Relaxed structures: P-3m1 SiTe2(0001) on Pm-3n V3Ge(111)

3 cells of SiTe2(0001) on 1 of V3Ge(111), with [01-10] along [10-1]; the film is strained by +2.0% and +2.0% in the plane and −2.4% along its normal. The learned potential PET-MAD placed the film on the substrate, for up to three pairs of terminations. DFT then relaxed up to 6 Å on each side of the interface, with the rest of the substrate held and the rest of the film rigid, and the same atoms of each slab alone.

The interface (9 Ge, 6 Si, 12 Te and 27 V atoms), relaxed in r2SCAN+rVV10:
54
Lattice="6.6889 0 0 -3.3445 5.7928 0 0 0 38.4" pbc="T T F"
Ge 3.335 5.79 7.644
V 4.091 0.483 8.321
V 1.71 1.997 8.319
V 4.218 3.307 8.319
Ge -0.004 3.861 8.988
V 1.689 0.102 9.555
V 5.751 1.415 9.556
V 2.582 4.275 9.556
Ge 3.341 1.931 10.353
V 0.837 2.383 10.948
V 0.858 5.33 10.949
V -1.704 3.874 10.951
Ge 6.686 0 11.617
V 2.495 0.468 12.319
V 5.034 1.928 12.316
V 2.502 3.397 12.318
Ge 0 3.862 12.974
V 5.017 0 13.656
V 0.836 1.448 13.656
V -2.508 4.345 13.656
Ge 3.345 1.931 14.374
V -0.856 5.296 15.049
V -0.814 2.407 15.05
V 1.668 3.889 15.05
Ge 0.001 0.001 15.682
V 4.236 0.422 16.354
V 1.594 1.914 16.354
V 4.204 3.458 16.352
Ge -0.001 3.862 17.157
V -0.794 1.419 17.808
V 2.512 4.403 17.81
V -1.718 5.775 17.812
Ge 3.346 1.934 18.111
V 0.949 2.342 19.089
V -1.792 3.806 19.092
V 0.837 5.442 19.09
Te 2.046 0.169 20.601
Te 5.521 1.695 20.596
Te 2.461 3.937 20.599
Si 3.341 5.791 22.845
Si 3.34 1.933 22.903
Si -0.007 3.86 22.873
Te 1.098 1.925 24.336
Te -2.234 3.877 24.339
Te 1.123 5.786 24.336
Te 5.564 1.917 27.648
Te 2.22 3.848 27.648
Te -1.124 5.779 27.648
Si 3.336 1.928 29.255
Si -0.008 3.858 29.255
Si 3.336 5.789 29.255
Te 1.107 1.922 30.837
Te 4.452 3.853 30.837
Te 1.107 5.784 30.837

The strained slab of P-3m1 SiTe2(0001) alone (6 Si and 12 Te atoms), relaxed in r2SCAN+rVV10:
18
Lattice="6.6889 0 0 -3.3445 5.7928 0 0 0 23.04" pbc="T T F"
Te 2.227 0.032 6.585
Te -1.118 1.961 6.584
Te 2.227 3.892 6.584
Si 6.675 0.011 8.174
Si 3.331 1.943 8.174
Si -0.014 3.874 8.174
Te 1.093 1.926 9.765
Te 4.436 3.857 9.767
Te 1.092 5.789 9.765
Te 2.216 0.005 13.089
Te 5.56 1.936 13.089
Te 2.216 3.866 13.089
Si 6.677 0.015 14.696
Si 3.332 1.946 14.696
Si -0.012 3.877 14.696
Te 4.448 0.01 16.278
Te 1.103 1.941 16.278
Te 4.448 3.872 16.278

The interface (9 Ge, 6 Si, 12 Te and 27 V atoms), relaxed in r2SCAN+rVV10:
54
Lattice="6.6889 0 0 -3.3445 5.7928 0 0 0 35.84" pbc="T T F"
V 4.018 0.544 6.562
V 1.8 2.017 6.563
V 4.191 3.204 6.562
Ge -0.006 3.858 7.064
V 1.689 0.103 7.717
V 5.749 1.416 7.719
V 2.584 4.271 7.717
Ge 3.341 1.928 8.618
V 0.805 2.376 9.075
V -1.694 3.905 9.075
V 0.881 5.302 9.074
Ge 3.342 5.792 9.793
V 2.49 0.45 10.503
V 5.051 1.931 10.499
V 2.49 3.409 10.501
Ge -0.001 3.861 11.128
V 5.017 0 11.818
V 0.836 1.448 11.818
V -2.508 4.345 11.818
Ge 3.345 1.93 12.516
V -0.839 2.395 13.206
V 1.687 3.871 13.204
V -0.854 5.317 13.204
Ge 3.346 5.789 13.861
V 4.228 0.436 14.526
V 1.608 1.922 14.522
V 4.193 3.431 14.531
Ge -0.001 3.865 15.223
V -0.841 1.511 15.902
V 2.45 4.315 15.917
V -1.611 5.754 15.888
Ge 3.338 1.916 16.366
V 0.955 2.433 17.234
V -1.705 3.735 17.286
V 0.771 5.399 17.296
Ge -3.293 5.79 17.628
Te -1.081 1.934 19.133
Te 2.195 3.785 19.133
Te -1.004 5.584 19.249
Si 0.042 3.856 21.325
Si 3.386 1.897 21.402
Si -3.309 5.758 21.382
Te 1.144 1.91 22.823
Te -2.164 3.836 22.83
Te 1.145 5.743 22.841
Te -1.074 1.888 26.172
Te 2.27 3.819 26.172
Te -1.074 5.75 26.172
Si 3.387 1.899 27.779
Si 0.042 3.83 27.779
Si -3.302 5.761 27.779
Te 1.158 1.893 29.361
Te -2.187 3.824 29.361
Te 1.158 5.755 29.361
